Relaxed structures from a DFT study of atomic F adsorbed on α-quartz SiO2(0001) with 9.7 F per nm²

They can include metastable forms and reference structures, such as a clean host or a free molecule. Learned potentials proposed many of the starting structures, and made any amorphous part.

A slab (F15H14O70Si35, net moment 1 μB), relaxed in r2SCAN+rVV10 with the first 56 atoms held:
134
Lattice="12.8783 0 0 -6.4392 11.153 0 0 0 27" pbc="T T F"
O 4.898 0.035 5
H 0.004 0.703 5.009
O 0.299 1.628 5
H 8.283 2.296 5.009
O 8.578 3.221 5
H 3.683 3.89 5.009
O 3.978 4.815 5
H -0.916 5.483 5.009
O -0.621 6.408 5
H 7.363 7.076 5.009
O 7.658 8.001 5
H 2.764 8.669 5.009
O 3.058 9.595 5
H -1.836 10.263 5.009
H 6.634 0.006 5.192
H 2.035 1.599 5.192
H 10.314 3.192 5.192
H 5.714 4.786 5.192
H 1.115 6.379 5.192
H -3.485 7.972 5.192
H 4.794 9.565 5.192
O 7.541 0.274 5.441
O 2.942 1.867 5.441
O -1.658 3.46 5.441
O 6.621 5.053 5.441
O 2.022 6.647 5.441
O -2.578 8.24 5.441
O 5.701 9.833 5.441
Si 4.106 0.968 6.098
Si -0.493 2.562 6.098
Si 7.786 4.155 6.098
Si 3.187 5.748 6.098
Si -1.413 7.341 6.098
Si 6.866 8.935 6.098
Si 2.267 10.528 6.098
O 9.677 0.513 6.697
O 5.077 2.107 6.697
O 0.478 3.7 6.697
O 8.757 5.293 6.697
O 4.157 6.887 6.697
O -0.442 8.48 6.697
O -5.042 10.073 6.697
O -0.869 1.538 7.291
O 7.41 3.131 7.291
O 2.81 4.724 7.291
O -1.789 6.317 7.291
O 6.49 7.911 7.291
O 1.891 9.504 7.291
O -2.709 11.097 7.291
Si 10.744 0.739 7.89
Si 6.144 2.333 7.89
Si 1.545 3.926 7.89
Si -3.054 5.519 7.89
Si 5.224 7.113 7.89
Si 0.625 8.706 7.89
Si -3.974 10.299 7.89
O 6.628 0.92 8.494
O 2.039 2.517 8.504
O 10.324 4.111 8.493
O 5.728 5.708 8.494
O 1.126 7.298 8.492
O -3.469 8.889 8.486
O 4.789 10.473 8.484
O 10.057 1.579 9.09
O 5.451 3.177 9.083
O 0.857 4.768 9.089
O 9.119 6.356 9.082
O 4.496 7.94 9.072
O -0.078 9.542 9.084
O -4.669 11.135 9.087
Si 1.722 1.474 9.703
Si 10.011 3.074 9.693
Si 5.409 4.668 9.691
Si 0.813 6.263 9.693
Si -3.794 7.851 9.681
Si 4.426 9.435 9.668
Si -0.143 11.035 9.689
O 4.829 0.137 10.308
O 0.253 1.737 10.31
O 8.547 3.336 10.316
O 3.95 4.937 10.32
O -0.652 6.524 10.315
O 7.601 8.134 10.27
O 2.957 9.712 10.269
O 7.379 0.088 10.872
O 2.806 1.665 10.886
O -1.772 3.277 10.865
O 6.509 4.872 10.857
O 1.911 6.466 10.864
O -2.715 8.029 10.864
O 5.492 9.601 10.866
Si 6.845 8.951 11.443
Si 4.134 0.991 11.497
Si -0.472 2.562 11.496
Si 7.815 4.173 11.49
Si 3.219 5.768 11.498
Si -1.398 7.349 11.49
Si 2.257 10.538 11.473
O -4.949 10.125 11.834
O 5.129 2.162 12.012
O 9.692 0.512 12.058
O 0.521 3.68 12.104
O 8.794 5.311 12.081
O 4.209 6.899 12.097
O -0.423 8.493 12.08
O -0.878 1.563 12.695
O 7.43 3.186 12.706
O 2.825 4.772 12.704
O -1.768 6.351 12.702
O 6.513 8.019 12.709
O 1.896 9.537 12.686
O 3.86 0.041 12.759
Si 10.79 0.663 13.228
Si 6.2 2.294 13.211
Si -2.98 5.459 13.246
Si 0.688 8.643 13.236
Si 1.634 3.856 13.255
Si 5.32 7.085 13.25
F 6.746 0.879 13.631
F 5.93 5.69 13.643
F 4.915 10.405 13.632
F 2.231 2.461 13.674
F 10.457 4.046 13.654
F 1.252 7.235 13.65
F -3.09 8.886 13.808
Si -3.237 10.438 13.994
F -4.753 10.776 14.222
F 10.135 1.288 14.501
F 5.52 2.923 14.47
F 0.986 4.482 14.531
F 9.253 6.096 14.518
F 4.671 7.693 14.532
F 0.039 9.284 14.506
F -2.48 10.845 15.299
